Relaxed surfaces of Zr2S3 (C2/m)

Miller indices refer to the conventional cell with roughly a = 6.3 Å, b = 10.9 Å, c = 6.4 Å, beta = 109.2°. A slab's termination, or an adsorbate's site, needn't be the most stable one. Unless it was free, the lattice is the bulk crystal's, which may come from another functional.

A (10-1) slab with H added as an adsorbate (1 H, 18 S and 12 Zr atoms), relaxed in RPBE with the first 20 atoms held:
31
Lattice="7.4037 0 0 0 10.9587 0 0 0 20.2837" pbc="T T F"
S 0.067 3.749 5.845
S 0.067 7.209 5.845
S 3.708 3.655 6.153
S 3.708 7.304 6.153
S 0.094 0 6.307
S 3.455 0 6.274
Zr 5.525 5.479 6.422
Zr 1.865 5.479 6.544
Zr 1.799 1.946 6.571
Zr 1.799 9.013 6.571
S 5.513 1.86 8.72
S 5.513 9.099 8.72
S 5.557 5.479 8.839
Zr 3.619 0 8.892
Zr 7.321 0 8.892
Zr 3.619 3.636 8.892
S 1.682 5.479 8.945
Zr 3.619 7.323 8.892
S 1.726 1.86 9.064
S 1.726 9.099 9.064
Zr 5.437 1.9 11.212
Zr 5.438 9.056 11.213
Zr 5.354 5.482 11.25
S 3.748 0 11.505
S 7.162 0 11.492
S 3.531 3.641 11.617
Zr 1.675 5.477 11.639
S 3.529 7.318 11.615
S 7.121 3.726 11.921
S 7.122 7.234 11.918
H 1.966 5.483 13.477

A (10-1) slab with H added as an adsorbate (1 H, 18 S and 12 Zr atoms), relaxed in RPBE with the first 20 atoms held:
31
Lattice="7.4037 0 0 0 10.9587 0 0 0 20.2837" pbc="T T F"
S 0.067 3.749 5.845
S 0.067 7.209 5.845
S 3.708 3.655 6.153
S 3.708 7.304 6.153
S 0.094 0 6.307
S 3.455 0 6.274
Zr 5.525 5.479 6.422
Zr 1.865 5.479 6.544
Zr 1.799 1.946 6.571
Zr 1.799 9.013 6.571
S 5.513 1.86 8.72
S 5.513 9.099 8.72
S 5.557 5.479 8.839
Zr 3.619 0 8.892
Zr 7.321 0 8.892
Zr 3.619 3.636 8.892
S 1.682 5.479 8.945
Zr 3.619 7.323 8.892
S 1.726 1.86 9.064
S 1.726 9.099 9.064
Zr 5.415 2.124 11.215
Zr 5.335 5.479 11.249
Zr 5.415 8.835 11.215
Zr 1.731 5.479 11.362
S 3.918 0 11.523
S 7.061 0 11.637
S 3.478 3.654 11.604
S 3.478 7.304 11.604
H 1 0 11.872
S 7.174 3.779 11.988
S 7.174 7.18 11.988

A (10-1) slab with OH added as an adsorbate (1 H, 1 O, 18 S and 12 Zr atoms), relaxed in RPBE with the first 20 atoms held:
32
Lattice="7.4037 0 0 0 10.9587 0 0 0 20.2837" pbc="T T F"
S 0.067 3.749 5.845
S 0.067 7.209 5.845
S 3.708 3.655 6.153
S 3.708 7.304 6.153
S 0.094 0 6.307
S 3.455 0 6.274
Zr 5.525 5.479 6.422
Zr 1.865 5.479 6.544
Zr 1.799 1.946 6.571
Zr 1.799 9.013 6.571
S 5.513 1.86 8.72
S 5.513 9.099 8.72
S 5.557 5.479 8.839
Zr 3.619 0 8.892
Zr 7.321 0 8.892
Zr 3.619 3.636 8.892
S 1.682 5.479 8.945
Zr 3.619 7.323 8.892
S 1.726 1.86 9.064
S 1.726 9.099 9.064
Zr 5.408 1.874 11.202
Zr 5.309 5.473 11.24
Zr 5.416 9.079 11.2
S 3.715 10.95 11.516
S 7.151 10.956 11.504
S 3.497 3.627 11.609
S 3.496 7.322 11.587
Zr 1.633 5.464 11.821
S 7.072 3.703 11.895
S 7.071 7.235 11.932
O 1.808 5.499 13.756
H 1.363 6.015 14.443

A (10-1) slab (18 S and 12 Zr atoms), relaxed in RPBE with the first 20 atoms held:
30
Lattice="7.4037 0 0 0 10.9587 0 0 0 20.2837" pbc="T T F"
S 0.067 3.749 5.845
S 0.067 7.209 5.845
S 3.708 3.655 6.153
S 3.708 7.304 6.153
S 0.094 0 6.307
S 3.455 0 6.274
Zr 5.525 5.479 6.422
Zr 1.865 5.479 6.544
Zr 1.799 1.946 6.571
Zr 1.799 9.013 6.571
S 5.513 1.86 8.72
S 5.513 9.099 8.72
S 5.557 5.479 8.839
Zr 3.619 0 8.892
Zr 7.321 0 8.892
Zr 3.619 3.636 8.892
S 1.682 5.479 8.945
Zr 3.619 7.323 8.892
S 1.726 1.86 9.064
S 1.726 9.099 9.064
Zr 5.441 1.943 11.213
Zr 5.373 5.48 11.24
Zr 5.441 9.017 11.212
Zr 1.72 5.48 11.36
S 3.786 0.001 11.512
S 7.151 0.001 11.477
S 3.532 3.654 11.631
S 3.532 7.306 11.631
S 7.172 3.754 11.941
S 7.172 7.207 11.94

A (10-1) slab with O added as an adsorbate (1 O, 18 S and 12 Zr atoms), relaxed in RPBE with the first 20 atoms held:
31
Lattice="7.4037 0 0 0 10.9587 0 0 0 20.2837" pbc="T T F"
S 0.067 3.749 5.845
S 0.067 7.209 5.845
S 3.708 3.655 6.153
S 3.708 7.304 6.153
S 0.094 0 6.307
S 3.455 0 6.274
Zr 5.525 5.479 6.422
Zr 1.865 5.479 6.544
Zr 1.799 1.946 6.571
Zr 1.799 9.013 6.571
S 5.513 1.86 8.72
S 5.513 9.099 8.72
S 5.557 5.479 8.839
Zr 3.619 0 8.892
Zr 7.321 0 8.892
Zr 3.619 3.636 8.892
S 1.682 5.479 8.945
Zr 3.619 7.323 8.892
S 1.726 1.86 9.064
S 1.726 9.099 9.064
Zr 5.415 1.846 11.223
Zr 5.415 9.112 11.223
Zr 5.296 5.48 11.263
S 3.694 0 11.514
S 7.162 0 11.507
S 3.475 3.666 11.564
S 3.475 7.293 11.564
S 6.966 3.705 12.065
S 6.965 7.253 12.066
Zr 1.562 5.479 12.321
O 1.86 5.478 14.037

A (10-1) slab with O added as an adsorbate (1 O, 18 S and 12 Zr atoms), relaxed in RPBE with the first 20 atoms held:
31
Lattice="7.4037 0 0 0 10.9587 0 0 0 20.2837" pbc="T T F"
S 0.067 3.749 5.845
S 0.067 7.209 5.845
S 3.708 3.655 6.153
S 3.708 7.304 6.153
S 0.094 0 6.307
S 3.455 0 6.274
Zr 5.525 5.479 6.422
Zr 1.865 5.479 6.544
Zr 1.799 1.946 6.571
Zr 1.799 9.013 6.571
S 5.513 1.86 8.72
S 5.513 9.099 8.72
S 5.557 5.479 8.839
Zr 3.619 0 8.892
Zr 7.321 0 8.892
Zr 3.619 3.636 8.892
S 1.682 5.479 8.945
Zr 3.619 7.323 8.892
S 1.726 1.86 9.064
S 1.726 9.099 9.064
O 4.251 3.426 10.918
Zr 5.558 1.94 11.208
Zr 5.412 9.136 11.207
S 3.792 0.137 11.528
Zr 4.912 5.405 11.493
Zr 1.459 5.746 11.525
S 3.395 7.571 11.506
S 7.224 10.923 11.502
S 7.044 3.877 12.035
S 6.825 7.192 12.157
S 3.04 4.883 13.138

A (10-1) slab with CO added as an adsorbate (1 C, 1 O, 18 S and 12 Zr atoms), relaxed in RPBE with the first 20 atoms held:
32
Lattice="7.4037 0 0 0 10.9587 0 0 0 20.2837" pbc="T T F"
S 0.067 3.749 5.845
S 0.067 7.209 5.845
S 3.708 3.655 6.153
S 3.708 7.304 6.153
S 0.094 0 6.307
S 3.455 0 6.274
Zr 5.525 5.479 6.422
Zr 1.865 5.479 6.544
Zr 1.799 1.946 6.571
Zr 1.799 9.013 6.571
S 5.513 1.86 8.72
S 5.513 9.099 8.72
S 5.557 5.479 8.839
Zr 3.619 0 8.892
Zr 7.321 0 8.892
Zr 3.619 3.636 8.892
S 1.682 5.479 8.945
Zr 3.619 7.323 8.892
S 1.726 1.86 9.064
S 1.726 9.099 9.064
Zr 5.455 1.927 11.214
Zr 5.391 5.479 11.239
Zr 5.455 9.032 11.214
S 3.781 0 11.512
S 7.168 0 11.481
Zr 1.769 5.479 11.473
S 3.564 3.633 11.616
S 3.564 7.326 11.615
S 7.158 3.737 11.926
S 7.158 7.222 11.925
C 1.841 5.482 13.816
O 1.905 5.484 14.962

A (10-1) slab with H added as an adsorbate (1 H, 24 S and 16 Zr atoms), relaxed in RPBE with the first 20 atoms held:
41
Lattice="7.4037 0 0 0 10.9587 0 0 0 22.8822" pbc="T T F"
S 0.072 3.75 5.885
S 0.072 7.209 5.885
S 3.72 3.655 6.171
S 3.72 7.304 6.171
S 0.107 0 6.273
S 3.506 0 6.285
Zr 1.865 5.479 6.543
Zr 5.513 5.479 6.502
Zr 1.82 1.934 6.55
Zr 1.82 9.025 6.55
Zr 7.242 0 8.831
S 5.555 1.882 8.81
S 5.555 9.077 8.81
Zr 3.754 0 8.943
Zr 3.683 3.597 8.889
S 5.542 5.479 8.943
Zr 3.683 7.361 8.889
S 1.761 1.831 9.011
S 1.79 5.479 8.953
S 1.761 9.127 9.011
S 7.253 0 11.439
S 7.291 3.654 11.379
Zr 5.287 5.479 11.43
S 7.291 7.304 11.378
S 3.54 0 11.467
Zr 5.359 1.892 11.464
Zr 1.828 5.479 11.539
Zr 5.359 9.066 11.464
S 3.493 3.59 11.571
S 3.493 7.368 11.571
Zr 7.236 3.581 13.836
Zr 7.235 7.376 13.834
Zr 7.171 -0.001 13.855
S 1.551 5.479 14.122
S 5.521 5.479 14.088
S 5.34 1.839 14.187
S 5.341 9.118 14.188
Zr 3.479 10.957 14.152
S 1.535 1.752 14.497
S 1.535 9.204 14.494
H 3.841 0.002 15.982

A (10-1) slab with H added as an adsorbate (1 H, 24 S and 16 Zr atoms), relaxed in RPBE with the first 20 atoms held:
41
Lattice="7.4037 0 0 0 10.9587 0 0 0 22.8822" pbc="T T F"
S 0.072 3.75 5.885
S 0.072 7.209 5.885
S 3.72 3.655 6.171
S 3.72 7.304 6.171
S 0.107 0 6.273
S 3.506 0 6.285
Zr 1.865 5.479 6.543
Zr 5.513 5.479 6.502
Zr 1.82 1.934 6.55
Zr 1.82 9.025 6.55
Zr 7.242 0 8.831
S 5.555 1.882 8.81
S 5.555 9.077 8.81
Zr 3.754 0 8.943
Zr 3.683 3.597 8.889
S 5.542 5.479 8.943
Zr 3.683 7.361 8.889
S 1.761 1.831 9.011
S 1.79 5.479 8.953
S 1.761 9.127 9.011
S 3.505 0 11.434
S 7.253 0 11.434
S 7.275 3.65 11.385
Zr 5.273 5.479 11.373
S 7.275 7.308 11.385
Zr 5.359 1.89 11.484
Zr 5.359 9.069 11.484
S 3.484 3.598 11.586
Zr 1.802 5.479 11.562
S 3.484 7.361 11.586
Zr 7.131 0 13.845
Zr 7.266 3.354 13.837
Zr 7.266 7.605 13.837
Zr 3.574 0 13.868
S 1.41 5.479 14.133
S 5.298 1.83 14.191
S 5.652 5.479 14.244
S 5.298 9.129 14.191
S 1.597 1.69 14.54
H 4.303 5.479 14.454
S 1.597 9.269 14.54

A (10-1) slab with OH added as an adsorbate (1 H, 1 O, 24 S and 16 Zr atoms), relaxed in RPBE with the first 20 atoms held:
42
Lattice="7.4037 0 0 0 10.9587 0 0 0 22.8822" pbc="T T F"
S 0.072 3.75 5.885
S 0.072 7.209 5.885
S 3.72 3.655 6.171
S 3.72 7.304 6.171
S 0.107 0 6.273
S 3.506 0 6.285
Zr 1.865 5.479 6.543
Zr 5.513 5.479 6.502
Zr 1.82 1.934 6.55
Zr 1.82 9.025 6.55
Zr 7.242 0 8.831
S 5.555 1.882 8.81
S 5.555 9.077 8.81
Zr 3.754 0 8.943
Zr 3.683 3.597 8.889
S 5.542 5.479 8.943
Zr 3.683 7.361 8.889
S 1.761 1.831 9.011
S 1.79 5.479 8.953
S 1.761 9.127 9.011
S 7.264 0.002 11.424
Zr 5.381 1.915 11.43
S 7.309 3.663 11.353
Zr 5.291 5.476 11.423
S 7.306 7.294 11.351
Zr 5.382 9.05 11.442
S 3.588 0.003 11.535
Zr 1.842 5.482 11.535
S 3.502 3.586 11.568
S 3.505 7.372 11.57
Zr 7.256 3.605 13.804
Zr 7.245 7.358 13.804
Zr 7.187 10.952 13.833
S 5.367 1.846 14.146
S 1.572 5.479 14.126
S 5.531 5.472 14.09
S 5.363 9.107 14.179
S 1.539 9.174 14.441
Zr 3.49 10.941 14.369
S 1.534 1.77 14.474
O 3.656 0.046 16.304
H 3.332 0.63 17.004

A (10-1) slab (24 S and 16 Zr atoms), relaxed in RPBE with the first 20 atoms held:
40
Lattice="7.4037 0 0 0 10.9587 0 0 0 22.8822" pbc="T T F"
S 0.072 3.75 5.885
S 0.072 7.209 5.885
S 3.72 3.655 6.171
S 3.72 7.304 6.171
S 0.107 0 6.273
S 3.506 0 6.285
Zr 1.865 5.479 6.543
Zr 5.513 5.479 6.502
Zr 1.82 1.934 6.55
Zr 1.82 9.025 6.55
Zr 7.242 0 8.831
S 5.555 1.882 8.81
S 5.555 9.077 8.81
Zr 3.754 0 8.943
Zr 3.683 3.597 8.889
S 5.542 5.479 8.943
Zr 3.683 7.361 8.889
S 1.761 1.831 9.011
S 1.79 5.479 8.953
S 1.761 9.127 9.011
S 3.508 0 11.439
S 7.259 0 11.428
S 7.287 3.653 11.372
Zr 5.286 5.479 11.438
S 7.287 7.304 11.373
Zr 5.366 1.884 11.493
Zr 1.819 5.479 11.547
Zr 5.366 9.074 11.493
S 3.493 3.592 11.573
S 3.493 7.366 11.573
Zr 7.185 -0.001 13.835
Zr 7.23 3.558 13.832
Zr 7.23 7.399 13.832
Zr 3.537 -0.001 13.878
S 1.545 5.479 14.115
S 5.537 5.479 14.1
S 5.333 1.823 14.215
S 5.332 9.134 14.215
S 1.572 1.728 14.492
S 1.573 9.229 14.491
